Relaxed structures from a DFT study of Ge on Ga's site at the threading mixed (a+c) dislocation in GaN (P63mc)

They can include metastable forms and reference structures, such as a clean host or a free molecule. Learned potentials proposed many of the starting structures, and made any amorphous part.

The defect in the dipole's cell (Ga335GeN336, charge +1), relaxed in r2SCAN:
672
Lattice="19.2073 -19.3712 2.4399 18.9034 19.3712 -3.2153 0 0 10.3674" pbc="T T T"
N 21.711 9.215 -1.774
N 16.958 11.992 -1.846
N 23.34 11.997 -1.792
N 15.478 14.841 -1.774
N 20.174 11.984 -1.748
N 18.735 14.766 -1.642
N 21.927 14.763 -1.63
Ga 28.037 7.456 -1.519
Ga 13.679 10.154 -1.536
Ga 15.296 7.283 -1.373
Ga 26.449 10.168 -1.378
N 20.63 17.536 -1.421
N 17.448 17.569 -1.423
Ga 16.898 10.112 -1.262
Ga 15.347 12.941 -1.289
Ga 24.909 7.43 -1.207
Ga 23.301 10.161 -1.18
Ga 24.941 12.919 -1.186
Ga 26.612 4.726 -1.137
Ga 18.548 7.347 -1.136
Ga 21.756 7.389 -1.086
Ga 20.119 10.131 -1.142
Ga 18.583 12.896 -1.113
Ga 21.781 12.908 -1.083
Ga 17.169 15.698 -0.981
Ga 20.332 4.612 -0.914
Ga 23.504 4.652 -0.943
Ga 20.371 15.672 -0.927
Ga 28.592 2.103 -0.797
Ga 25.45 1.924 -0.706
Ga 19.088 18.451 -0.7
Ga 35.34 0.973 -0.617
Ga 32.201 1.257 -0.61
Ga 19.138 1.822 -0.626
Ga 22.295 1.869 -0.638
Ga 30.295 -0.499 -0.496
Ga 27.341 -0.79 -0.379
N 32.575 4.793 -0.396
Ga 24.206 -0.882 -0.338
N 7.08 4.645 -0.277
Ga 12.849 0.537 -0.126
Ga 34.169 3.784 -0.121
N 10.354 4.577 -0.107
N 8.863 7.404 -0.057
Ga 26.184 -3.631 0.002
Ga 9.882 0.842 0.032
Ga 6.733 0.914 0.042
Ga 29.409 -3.498 0.137
Ga 3.57 0.921 0.056
N 10.528 10.223 0.114
N 31.273 -4.384 0.175
N 29.538 4.821 0.245
N 12.118 7.325 0.23
Ga 16.788 -3.8 0.31
Ga 5.444 3.698 0.266
Ga 8.654 3.665 0.335
N 13.718 4.406 0.408
N 27.973 7.481 0.422
N 13.733 10.157 0.438
Ga 7.21 6.472 0.457
Ga 11.926 3.573 0.562
Ga 10.426 6.412 0.647
N 15.331 7.273 0.599
N 26.403 10.189 0.566
N 12.201 -4.771 0.718
Ga 31.182 4.133 0.67
N 24.886 7.424 0.738
N 16.922 10.115 0.704
N 15.392 12.96 0.683
Ga 15.396 -6.588 0.825
Ga 31.27 -6.283 0.751
N 26.584 4.701 0.804
N 18.566 7.327 0.827
N 20.117 10.134 0.815
N 23.277 10.17 0.77
N 18.582 12.915 0.847
N 24.896 12.95 0.762
N 10.642 -7.435 0.875
N 17.129 4.5 0.928
Ga 29.6 6.626 0.869
N 21.758 7.376 0.868
Ga 12.08 9.198 0.882
N 21.754 12.93 0.87
N 33.456 -1.658 1.033
N 20.36 4.58 1.046
N 23.517 4.626 1.007
Ga 13.673 6.282 1.026
N 17.173 15.728 0.981
N 20.34 15.706 1.029
Ga 28.016 9.284 1.052
Ga 13.741 11.996 1.108
N 7.55 -7.384 1.23
Ga 13.844 -4.063 1.178
N 28.663 2.032 1.155
Ga 15.29 9.153 1.205
Ga 12.275 -6.582 1.326
N 9.225 -4.664 1.262
Ga 33.119 -3.537 1.274
N 35.356 1.018 1.341
N 32.229 1.314 1.333
N 19.168 1.778 1.333
N 22.332 1.835 1.32
N 25.494 1.884 1.253
Ga 26.496 6.545 1.305
Ga 24.878 9.255 1.337
N 19.049 18.493 1.253
N 30.251 -0.537 1.448
N 16.011 1.634 1.351
Ga 28.184 3.86 1.391
Ga 16.956 6.391 1.41
Ga 18.518 9.192 1.413
Ga 16.957 11.966 1.371
Ga 23.345 11.994 1.441
Ga 15.539 14.786 1.442
Ga 10.691 -9.236 1.49
N 6.162 -4.605 1.495
Ga 20.19 6.448 1.55
Ga 23.368 6.484 1.515
Ga 21.72 9.225 1.456
Ga 20.169 11.973 1.478
N 11.201 -1.984 1.56
N 24.24 -0.916 1.618
N 27.368 -0.824 1.597
Ga 15.605 3.505 1.589
Ga 18.736 14.74 1.582
Ga 21.917 14.747 1.6
N 8.058 -1.847 1.682
N 14.763 -1.366 1.701
N 17.902 -1.059 1.718
N 21.079 -0.964 1.655
Ga 18.809 3.649 1.743
Ga 25.128 3.745 1.673
Ga 9.164 -6.501 1.773
Ga 10.83 -3.821 1.844
N 4.897 -1.83 1.763
Ga 35.136 -0.862 1.763
N 12.832 0.569 1.803
Ga 21.993 3.7 1.765
N 34.134 3.852 1.813
Ga 17.445 17.537 1.803
Ga 20.612 17.514 1.806
N 23.013 -3.708 1.933
Ga 32.076 -0.579 1.909
N 19.865 -3.751 2.012
N 26.185 -3.661 1.962
N 29.266 -3.363 2.018
N 3.595 0.944 2.011
N 6.758 0.942 1.996
N 9.897 0.884 1.983
Ga 23.965 0.96 2.037
Ga 27.155 1.086 1.977
N 23.069 -14.722 2.125
Ga 7.769 -3.706 2.132
Ga 17.668 0.827 2.101
Ga 20.803 0.911 2.073
Ga 30.412 1.657 2.069
Ga 33.853 1.998 2.13
N 19.899 -14.722 2.192
N 21.621 -6.487 2.181
N 24.814 -6.455 2.162
N 16.767 -3.884 2.247
Ga 14.653 0.575 2.248
N 5.469 3.722 2.224
N 21.629 -11.98 2.268
N 24.83 -11.963 2.253
N 23.269 -9.224 2.257
N 26.492 -9.184 2.321
N 28.068 -6.361 2.32
Ga 4.636 -3.689 2.257
Ge 28.985 -1.588 2.295
N 8.685 3.701 2.297
N 16.781 -14.659 2.382
N 18.473 -11.97 2.427
N 20.092 -9.248 2.353
N 18.472 -6.54 2.365
Ga 19.55 -1.885 2.432
Ga 22.707 -1.836 2.372
Ga 25.851 -1.787 2.361
Ga 12.879 -1.403 2.403
Ga 9.707 -1.002 2.384
N 7.233 6.492 2.417
Ga 19.611 -18.451 2.533
Ga 16.389 -2.037 2.528
Ga 3.351 -0.922 2.495
Ga 6.523 -0.928 2.452
N 11.961 3.598 2.52
N 31.043 3.741 2.48
N 16.936 -9.257 2.611
N 10.463 6.432 2.614
Ga 21.477 -15.682 2.727
N 15.336 -11.934 2.741
N 31.379 -6.311 2.744
Ga 21.478 -4.623 2.68
Ga 24.636 -4.582 2.653
Ga 27.881 -4.45 2.75
Ga 11.564 1.699 2.716
Ga 2.048 1.848 2.738
Ga 8.386 1.819 2.727
Ga 5.215 1.853 2.714
Ga 18.338 -15.676 2.84
Ga 23.234 -7.371 2.837
N 15.338 -6.56 2.763
N 29.543 6.541 2.807
Ga 20.062 -12.919 2.939
Ga 23.223 -12.905 2.853
Ga 21.695 -10.153 2.934
Ga 24.876 -10.119 2.91
Ga 20.085 -7.411 2.943
Ga 26.445 -7.311 2.89
Ga 18.382 -4.685 2.851
Ga 7.099 4.616 2.945
Ga 32.665 4.665 2.856
N 12.119 9.196 2.855
Ga 28.084 -10.107 3.042
N 13.786 -9.239 3.001
N 13.725 -3.778 2.996
N 13.734 6.295 3.004
N 27.969 9.246 2.992
Ga 18.551 -10.163 3.112
Ga 10.359 4.53 3.105
N 13.738 12.043 3.079
Ga 16.938 -12.885 3.171
N 12.203 -11.89 3.188
Ga 16.966 -7.441 3.227
Ga 29.678 -7.262 3.158
N 33.203 -3.534 3.245
N 26.444 6.493 3.249
Ga 8.849 7.379 3.159
N 15.316 9.161 3.176
N 12.213 -6.526 3.265
Ga 15.314 -4.722 3.321
N 28.089 3.751 3.333
N 24.851 9.236 3.283
Ga 10.488 10.184 3.324
N 16.967 11.986 3.337
Ga 15.413 -10.14 3.438
N 10.635 -9.204 3.431
N 16.98 6.374 3.375
Ga 12.079 7.291 3.44
N 18.53 9.19 3.373
N 21.713 9.215 3.409
N 20.178 11.982 3.435
N 23.341 11.996 3.391
N 15.509 14.831 3.409
N 15.537 3.518 3.525
Ga 29.684 4.755 3.499
N 20.18 6.425 3.506
N 23.335 6.451 3.465
N 18.745 14.764 3.543
Ga 13.834 -12.79 3.583
Ga 31.685 -4.61 3.573
N 25.062 3.69 3.619
Ga 13.755 4.412 3.645
N 21.931 14.762 3.554
Ga 13.838 -7.443 3.662
N 9.104 -6.46 3.717
N 35.114 -0.819 3.716
N 18.766 3.618 3.701
N 21.944 3.656 3.718
Ga 28.037 7.455 3.666
Ga 13.689 10.137 3.658
N 10.735 -3.737 3.779
N 32.082 -0.573 3.836
Ga 15.299 7.277 3.812
Ga 26.45 10.167 3.806
N 20.635 17.536 3.763
N 17.458 17.568 3.762
Ga 12.265 -10.1 3.858
N 27.075 1.012 3.93
Ga 16.903 10.108 3.924
Ga 15.362 12.933 3.901
Ga 12.349 -4.726 3.964
N 20.75 0.86 4.026
N 23.903 0.903 3.992
N 30.317 1.407 3.987
Ga 26.611 4.726 4.049
Ga 18.549 7.345 4.048
Ga 24.909 7.43 3.977
Ga 20.12 10.13 4.042
Ga 23.301 10.161 4.004
Ga 24.942 12.918 3.997
Ga 10.708 -7.412 4.12
N 7.702 -3.656 4.077
N 17.62 0.786 4.05
N 33.849 2.087 4.08
Ga 17.083 4.549 4.143
Ga 21.756 7.389 4.098
Ga 18.588 12.894 4.072
Ga 21.783 12.907 4.101
N 4.585 -3.649 4.208
N 28.938 -1.619 4.166
N 14.616 0.547 4.181
Ga 23.503 4.654 4.241
Ga 17.183 15.696 4.212
N 22.661 -1.889 4.327
N 25.825 -1.833 4.312
Ga 33.479 -1.713 4.259
N 12.825 -1.327 4.339
N 9.648 -0.949 4.344
Ga 20.332 4.612 4.27
Ga 20.376 15.672 4.259
N 19.502 -1.94 4.387
N 3.301 -0.88 4.449
N 6.465 -0.881 4.408
Ga 28.589 2.106 4.392
N 19.631 -18.422 4.489
Ga 7.577 -7.381 4.472
Ga 9.256 -4.688 4.506
N 16.388 -2.116 4.478
Ga 22.294 1.869 4.546
Ga 25.444 1.933 4.482
Ga 19.093 18.452 4.485
N 21.441 -4.663 4.633
N 24.645 -4.612 4.614
Ga 35.348 0.975 4.567
Ga 32.224 1.26 4.595
Ga 15.986 1.709 4.574
Ga 19.138 1.821 4.558
N 21.492 -15.66 4.68
Ga 6.158 -4.62 4.731
N 27.942 -4.53 4.734
Ga 30.311 -0.473 4.683
N 11.501 1.784 4.674
N 1.999 1.889 4.691
N 5.17 1.893 4.669
N 8.346 1.868 4.684
N 18.338 -15.646 4.789
N 23.232 -12.888 4.807
N 23.22 -7.384 4.792
N 18.31 -4.743 4.795
Ga 11.149 -2.071 4.794
Ga 27.326 -0.759 4.815
N 32.556 4.77 4.789
N 20.053 -12.903 4.889
N 21.682 -10.15 4.885
N 24.882 -10.117 4.868
N 20.043 -7.431 4.891
N 26.451 -7.335 4.855
Ga 8.029 -1.881 4.909
Ga 14.734 -1.285 4.939
Ga 17.88 -0.999 4.94
Ga 21.051 -0.926 4.882
Ga 24.206 -0.881 4.851
N 7.08 4.644 4.907
N 28.11 -10.109 5.008
Ga 4.872 -1.852 4.991
N 16.904 -12.868 5.113
N 18.514 -10.165 5.057
N 29.727 -7.287 5.131
Ga 12.85 0.537 5.057
Ga 34.168 3.785 5.064
N 10.354 4.576 5.077
N 8.862 7.399 5.126
Ga 18.097 -17.509 5.25
N 16.898 -7.475 5.17
Ga 19.856 -3.712 5.245
Ga 23.003 -3.675 5.161
Ga 26.21 -3.616 5.187
Ga 9.883 0.842 5.216
Ga 3.572 0.921 5.24
Ga 6.734 0.914 5.225
N 15.199 -4.814 5.259
N 10.525 10.209 5.296
Ga 19.951 -14.756 5.427
Ga 23.105 -14.75 5.354
N 15.353 -10.168 5.38
Ga 21.62 -6.462 5.413
Ga 24.798 -6.427 5.389
N 31.384 -4.439 5.42
Ga 5.444 3.697 5.449
N 29.545 4.803 5.437
N 12.119 7.323 5.414
N 13.753 -12.862 5.523
Ga 21.659 -11.99 5.501
Ga 24.837 -11.975 5.478
Ga 23.274 -9.213 5.487
Ga 26.472 -9.19 5.542
Ga 28.02 -6.388 5.536
Ga 16.79 -3.801 5.494
Ga 29.531 -3.681 5.465
Ga 8.654 3.664 5.518
Ga 16.852 -14.712 5.622
Ga 20.117 -9.24 5.59
N 13.764 -7.481 5.602
Ga 18.492 -6.513 5.605
N 13.72 4.405 5.593
Ga 7.209 6.47 5.641
N 27.975 7.475 5.606
N 13.727 10.168 5.628
Ga 18.522 -11.989 5.666
Ga 11.927 3.572 5.746
N 12.202 -10.138 5.798
Ga 10.426 6.411 5.831
N 15.331 7.277 5.785
N 26.404 10.187 5.75
Ga 16.98 -9.271 5.853
N 12.201 -4.771 5.902
Ga 31.177 4.08 5.88
N 24.888 7.421 5.923
N 16.92 10.117 5.889
N 24.895 12.949 5.946
N 15.382 12.959 5.866
Ga 15.394 -11.98 5.985
Ga 15.396 -6.588 6.009
Ga 31.296 -6.362 5.985
N 26.588 4.694 5.99
N 18.566 7.328 6.011
N 20.116 10.134 5.999
N 23.278 10.169 5.954
N 18.578 12.915 6.031
N 10.642 -7.436 6.059
N 17.128 4.501 6.113
Ga 29.601 6.613 6.054
N 21.758 7.376 6.052
Ga 12.081 9.197 6.067
N 21.753 12.93 6.054
Ga 13.842 -9.269 6.246
N 33.485 -1.665 6.215
N 20.36 4.58 6.23
N 23.518 4.624 6.192
Ga 13.673 6.283 6.21
Ga 28.016 9.28 6.235
N 17.145 15.723 6.171
N 20.331 15.705 6.214
N 28.646 2.011 6.338
Ga 13.713 12.03 6.295
Ga 12.27 -11.931 6.432
N 7.551 -7.385 6.414
N 9.226 -4.664 6.446
Ga 13.844 -4.063 6.362
N 25.492 1.879 6.441
Ga 15.285 9.161 6.389
N 19.043 18.492 6.438
Ga 12.275 -6.583 6.51
Ga 33.18 -3.542 6.493
N 35.361 1.023 6.526
N 32.245 1.319 6.528
N 16.011 1.635 6.535
N 19.167 1.778 6.517
N 22.33 1.834 6.504
Ga 26.498 6.539 6.489
Ga 24.878 9.254 6.52
N 30.289 -0.54 6.596
Ga 28.183 3.841 6.582
Ga 16.955 6.393 6.593
Ga 18.516 9.194 6.596
Ga 21.719 9.225 6.64
Ga 16.947 11.971 6.555
Ga 23.344 11.994 6.625
Ga 15.479 14.786 6.625
Ga 10.692 -9.237 6.674
N 6.163 -4.605 6.678
N 11.202 -1.984 6.744
Ga 20.19 6.448 6.733
Ga 23.369 6.483 6.699
Ga 20.166 11.974 6.662
N 21.078 -0.966 6.839
N 24.237 -0.922 6.805
N 27.363 -0.844 6.761
Ga 15.603 3.506 6.771
Ga 18.719 14.741 6.765
Ga 21.912 14.747 6.784
N 4.899 -1.83 6.946
N 8.059 -1.847 6.866
N 14.763 -1.366 6.885
N 17.901 -1.06 6.902
Ga 35.15 -0.856 6.95
Ga 18.808 3.649 6.927
Ga 21.993 3.699 6.949
Ga 25.129 3.74 6.859
Ga 9.165 -6.502 6.957
Ga 10.831 -3.822 7.028
N 12.832 0.569 6.987
N 34.138 3.861 6.997
Ga 17.435 17.534 6.985
Ga 20.607 17.513 6.99
N 23.025 -3.71 7.116
N 26.225 -3.669 7.144
Ga 32.1 -0.594 7.081
N 18.049 -17.459 7.203
N 19.869 -3.752 7.196
N 3.596 0.944 7.195
N 6.758 0.942 7.18
N 9.898 0.884 7.167
Ga 23.963 0.955 7.22
Ga 27.15 1.044 7.16
Ga 30.365 1.496 7.21
N 23.069 -14.723 7.309
N 24.816 -6.458 7.346
Ga 7.77 -3.706 7.316
Ga 17.668 0.827 7.285
Ga 20.802 0.91 7.256
Ga 33.856 2.009 7.321
N 19.898 -14.721 7.376
N 24.828 -11.966 7.436
N 23.268 -9.224 7.441
N 21.621 -6.488 7.365
N 16.768 -3.884 7.431
Ga 4.638 -3.689 7.441
N 29.476 -3.557 7.362
Ga 14.653 0.575 7.432
N 5.47 3.722 7.407
N 21.628 -11.98 7.452
N 20.091 -9.248 7.537
N 26.487 -9.196 7.504
N 18.471 -6.541 7.548
N 28.058 -6.405 7.497
Ga 25.87 -1.785 7.538
Ga 29.028 -1.66 7.495
N 8.686 3.702 7.481
N 16.779 -14.659 7.565
N 18.471 -11.97 7.611
Ga 19.55 -1.886 7.616
Ga 22.708 -1.839 7.557
Ga 12.879 -1.403 7.587
Ga 9.707 -1.002 7.568
Ga 6.524 -0.928 7.636
N 7.233 6.492 7.601
Ga 19.615 -18.45 7.717
Ga 16.389 -2.038 7.712
Ga 3.353 -0.922 7.679
N 11.961 3.598 7.704
N 31.057 3.751 7.697
N 16.933 -9.26 7.795
Ga 24.652 -4.583 7.834
N 10.463 6.433 7.797
Ga 21.477 -15.682 7.91
N 15.329 -11.942 7.926
N 15.338 -6.562 7.947
N 31.354 -6.317 7.941
Ga 21.484 -4.624 7.863
Ga 11.564 1.699 7.9
Ga 2.05 1.849 7.922
Ga 8.386 1.819 7.911
Ga 5.215 1.853 7.898
Ga 18.338 -15.675 8.023
Ga 23.222 -12.906 8.037
Ga 23.233 -7.371 8.02
Ga 18.384 -4.686 8.034
Ga 27.889 -4.504 7.951
Ga 32.668 4.682 8.037
N 29.541 6.545 7.991
N 12.114 9.2 8.039
Ga 20.061 -12.918 8.123
Ga 21.694 -10.153 8.118
Ga 24.872 -10.125 8.094
Ga 20.085 -7.411 8.127
Ga 26.437 -7.328 8.08
Ga 7.1 4.616 8.128
Ga 28.081 -10.114 8.226
N 13.784 -9.241 8.185
N 13.725 -3.779 8.18
N 13.732 6.298 8.188
N 27.968 9.248 8.176
Ga 18.55 -10.164 8.295
Ga 29.669 -7.28 8.348
Ga 10.359 4.531 8.289
Ga 8.849 7.381 8.343
N 13.715 12.067 8.265
Ga 16.936 -12.885 8.355
N 12.199 -11.895 8.371
Ga 16.965 -7.442 8.41
N 12.213 -6.527 8.449
N 33.139 -3.545 8.436
N 26.444 6.493 8.432
N 15.309 9.169 8.359
Ga 15.315 -4.723 8.505
N 28.089 3.745 8.521
N 24.851 9.236 8.467
Ga 10.486 10.195 8.508
Ga 15.41 -10.145 8.622
N 10.635 -9.206 8.615
Ga 31.424 -4.47 8.619
N 16.978 6.377 8.559
N 23.336 6.45 8.649
Ga 12.078 7.295 8.623
N 18.527 9.193 8.557
N 15.536 3.519 8.708
Ga 29.687 4.755 8.672
N 20.179 6.426 8.69
Ga 13.824 -12.805 8.764
Ga 13.838 -7.445 8.845
N 25.065 3.685 8.805
Ga 13.754 4.414 8.828
N 9.104 -6.461 8.9
N 35.103 -0.821 8.901
N 18.766 3.619 8.885
N 21.944 3.656 8.902
Ga 12.264 -10.105 9.043
N 10.735 -3.738 8.963
N 32.069 -0.581 9.02
Ga 12.349 -4.726 9.148
N 27.086 0.987 9.122
N 30.29 1.359 9.149
N 17.62 0.787 9.234
N 20.75 0.861 9.21
N 23.904 0.901 9.176
Ga 10.708 -7.414 9.304
N 7.701 -3.657 9.261
N 33.839 2.086 9.27
Ga 17.081 4.551 9.325
N 4.582 -3.65 9.392
N 28.955 -1.732 9.45
Ga 33.462 -1.725 9.437
N 14.616 0.548 9.365
N 22.659 -1.89 9.511
N 25.824 -1.839 9.499
N 12.824 -1.327 9.523
N 9.647 -0.95 9.527
N 19.5 -1.94 9.571
N 3.298 -0.881 9.633
N 6.464 -0.882 9.592
N 19.633 -18.422 9.673
Ga 7.577 -7.383 9.655
Ga 9.255 -4.689 9.689
N 16.387 -2.116 9.662
N 21.433 -4.665 9.815
N 24.623 -4.618 9.792
Ga 15.986 1.71 9.757
N 21.494 -15.66 9.864
Ga 6.156 -4.62 9.914
N 27.876 -4.553 9.902
N 11.501 1.785 9.858
N 1.997 1.888 9.876
N 5.169 1.893 9.853
N 8.345 1.868 9.867
N 18.34 -15.644 9.973
N 23.232 -12.889 9.991
N 23.215 -7.386 9.975
N 26.445 -7.339 10.045
N 18.308 -4.743 9.978
Ga 11.149 -2.071 9.977
N 20.054 -12.902 10.072
N 21.682 -10.151 10.069
N 24.881 -10.119 10.052
N 20.042 -7.431 10.074
Ga 8.028 -1.881 10.093
Ga 14.733 -1.285 10.122
Ga 17.879 -0.998 10.124
Ga 21.05 -0.925 10.065
N 18.515 -10.164 10.24
N 28.109 -10.108 10.193
Ga 4.87 -1.852 10.175
N 16.907 -12.864 10.297
N 29.712 -7.282 10.32
Ga 22.994 -3.676 10.344
Ga 18.1 -17.506 10.435
N 16.898 -7.473 10.353
N 15.198 -4.814 10.442
Ga 19.853 -3.712 10.429
Ga 23.106 -14.75 10.538
Ga 19.953 -14.755 10.61
N 15.355 -10.163 10.563
Ga 21.618 -6.462 10.597
Ga 24.793 -6.429 10.571
N 13.758 -12.848 10.704
Ga 21.659 -11.99 10.685
Ga 24.838 -11.975 10.663
Ga 23.273 -9.215 10.67
Ga 26.471 -9.189 10.726
Ga 28.013 -6.368 10.719
Ga 16.856 -14.708 10.807
Ga 18.524 -11.987 10.85
Ga 20.117 -9.239 10.774
N 13.764 -7.48 10.785
Ga 18.492 -6.512 10.789
N 12.201 -10.136 10.982
Ga 16.982 -9.268 11.036
Ga 15.397 -11.974 11.166
Ga 13.842 -9.268 11.429
Ga 12.27 -11.929 11.614
N 18.044 -17.46 12.388
